Relaxed structures: amorphous Si94Ba6 oxide

A learned potential made each cell by melting and quenching, and DFT then relaxed it at 0 K.

A cell of the glass, with its volume free (Ba2O66Si32), relaxed in r2SCAN+rVV10:
100
Lattice="11.2341 0 0 0 11.2341 0 0 0 11.2341" pbc="T T T"
O 7.855 0.135 0.236
Si 7.064 6.09 0.342
Si 4.383 1.102 0.373
Si 8.757 1.462 0.393
O 6.254 4.69 0.437
Si 0.402 4.799 0.566
O 10.854 6.2 0.681
O 6.128 7.308 0.814
O 5.389 2.279 0.885
O 1.977 5.034 0.897
Si 9.555 7.134 0.952
O 8.353 6.039 1.349
O 3.438 0.515 1.499
Si 2.391 8.68 1.486
O 11.064 3.695 1.592
O 4.011 8.746 1.62
O 9.438 1.709 1.865
O 0.912 1.215 1.967
O 4.228 6.136 1.962
Si 5.039 7.549 1.965
Si 2.65 5.812 2.146
O 1.916 7.286 2.185
O 9.902 8.149 2.173
O 1.692 9.936 2.218
Si 10.941 2.255 2.297
Si 2.136 0.25 2.411
O 5.791 7.881 3.334
O 2.605 4.809 3.434
Si 9.685 8.498 3.729
O 5.96 1.677 3.784
Ba 7.2 3.782 3.814
O 11.057 2.546 3.867
O 2.622 0.405 3.96
O 8.204 8.02 4.145
O 9.76 10.073 4.139
O 6.659 10.284 4.111
Si 6.74 8.693 4.346
Si 6.721 0.612 4.628
O 8.358 1.013 4.575
O 3.615 6.753 4.636
O 10.861 7.743 4.568
Si 3.612 5.122 4.702
O 5.094 4.6 4.85
O 3.599 9.268 5.091
O 1.115 9.887 5.059
Si 2.575 10.549 5.152
Si 9.406 11.193 5.255
Si 11.194 2.271 5.446
O 10.752 0.74 5.715
Si 0.486 8.54 5.687
Si 3.29 7.812 5.772
O 6.341 8.356 5.857
O 1.451 2.552 6.051
O 10.126 3.283 6.087
O 2.84 4.786 6.106
O 6.398 0.681 6.265
O 1.746 7.692 6.258
O 7.724 4.234 6.493
O 8.593 10.674 6.589
O 2.906 11.214 6.584
O 10.704 9.003 6.817
Si 2.108 3.691 7.013
Si 8.893 3.384 7.143
O 4.257 7.523 7.069
Si 5.63 8.441 7.287
Si 7.595 0.513 7.366
Ba 5.724 5.158 7.538
O 8.397 1.899 7.565
O 5.082 9.898 7.644
O 0.937 4.382 7.868
Si 3.793 10.826 7.885
O 3.288 3.275 8.111
O 6.571 7.72 8.337
O 4.44 0.985 8.354
Si 10.32 9.274 8.351
O 9.607 3.969 8.506
O 8.959 8.467 8.567
O 0.269 2.034 8.738
O 10.189 10.875 8.686
O 7.144 0.114 8.867
Si 11.147 3.642 8.884
O 2.837 10.037 8.927
Si 4.108 2.329 9.135
O 0.411 8.812 9.19
Si 10.99 0.731 9.573
O 5.514 3.127 9.601
Si 7.822 7.969 9.642
Si 1.577 9.688 9.891
O 7.439 6.35 10.027
O 0.258 4.181 10.339
O 6.923 9.191 10.298
O 0.961 11.149 10.302
Si 6.809 10.769 10.355
O 3.409 1.875 10.519
O 10.025 1.403 10.659
O 5.312 11.229 10.856
O 9.018 7.979 10.951
O 7.803 2.706 11.145
Si 6.258 3.187 11.106
O 2.058 8.807 11.146

A cell of the glass, with its volume free (Ba2O66Si32), relaxed in r2SCAN+rVV10:
100
Lattice="11.4009 0 0 0 11.4009 0 0 0 11.4009" pbc="T T T"
O 3.066 6.363 0.025
Si 8.159 4.311 0.232
O 7.791 5.905 0.226
Si 11.129 8.783 0.208
O 5.868 10.653 0.183
Si 3.508 4.815 0.306
O 6.01 8.027 0.427
O 3.645 9.398 0.603
Si 1.509 2.599 0.714
O 10.949 10.37 0.664
O 2.158 4.091 0.854
O 6.963 3.575 1.009
O 9.508 3.918 1.048
Si 9.529 10.986 1.103
O 2.546 1.455 1.181
O 9.572 1.19 1.335
O 10.643 7.762 1.304
O 4.631 4.672 1.479
O 5.039 1.987 1.689
O 0.283 2.654 1.743
Si 10.086 2.63 1.859
Si 5.658 3.462 1.916
Si 3.299 9.556 2.185
Si 3.732 1.229 2.275
O 8.989 10.193 2.44
O 1.692 9.701 2.537
O 3.942 11.045 2.561
Ba 1.072 6.843 2.728
O 3.811 8.244 2.901
O 9.702 2.776 3.414
O 6.085 3.626 3.459
O 3.428 2.008 3.684
Ba 6.115 8.303 3.723
O 1.4 0.513 4.026
Si 1.235 10.313 3.986
Si 9.495 10.336 3.976
O 11.064 10.051 4.117
O 8.917 0.39 4.382
Si 9.256 1.931 4.719
Si 2.504 1.372 4.863
O 0.025 6.479 4.877
O 8.868 9.189 4.932
Si 6.647 3.668 4.958
O 2.153 9.646 5.137
O 7.006 5.255 5.174
O 7.935 2.715 5.253
O 4.906 9.681 5.259
O 1.692 2.498 5.669
O 3.348 0.415 5.85
O 10.461 1.773 5.771
Si 3.554 10.168 5.895
O 5.505 3.164 5.993
O 7.366 7.71 6.145
O 11.201 4.162 6.215
Si 10.915 5.761 6.168
Si 0.254 2.655 6.405
O 9.275 5.863 6.38
Si 7.714 6.114 6.37
Si 8.349 8.99 6.469
O 7.797 10.474 6.777
O 5.962 0.839 7.256
Si 5.453 2.364 7.401
O 3.408 9.679 7.459
O 0.166 6.251 7.594
O 6.941 5.733 7.728
O 4.965 7.527 7.746
O 9.241 8.555 7.751
Si 7.294 0.135 7.863
O 0.415 2.134 7.945
O 3.996 2.476 8.103
O 4.349 5.065 8.079
O 8.293 1.369 8.365
Si 5.515 6.138 8.368
O 6.417 3.11 8.492
Si 3.943 8.568 8.473
O 2.021 4.011 8.788
Si 3.613 3.862 8.855
Si 11.112 5.764 9.065
O 2.732 7.72 9.145
Si 0.734 3.105 9.191
O 6.991 10.68 9.195
O 10.926 4.17 9.299
O 9.658 6.409 9.334
Si 9.278 7.982 9.289
Si 7.56 2.433 9.411
O 4.787 9.184 9.704
O 7.787 8.003 9.938
O 5.779 6.24 9.966
O 8.307 3.655 10.148
O 10.372 8.784 10.137
O 0.804 6.224 10.154
O 4.031 3.961 10.427
Si 2.004 7.238 10.493
O 6.964 1.472 10.592
O 1.012 2.33 10.588
Si 7.072 11.26 10.706
Si 6.887 7.023 10.859
O 1.327 8.463 11.3
Si 5.061 9.282 11.274
O 8.45 10.755 11.341
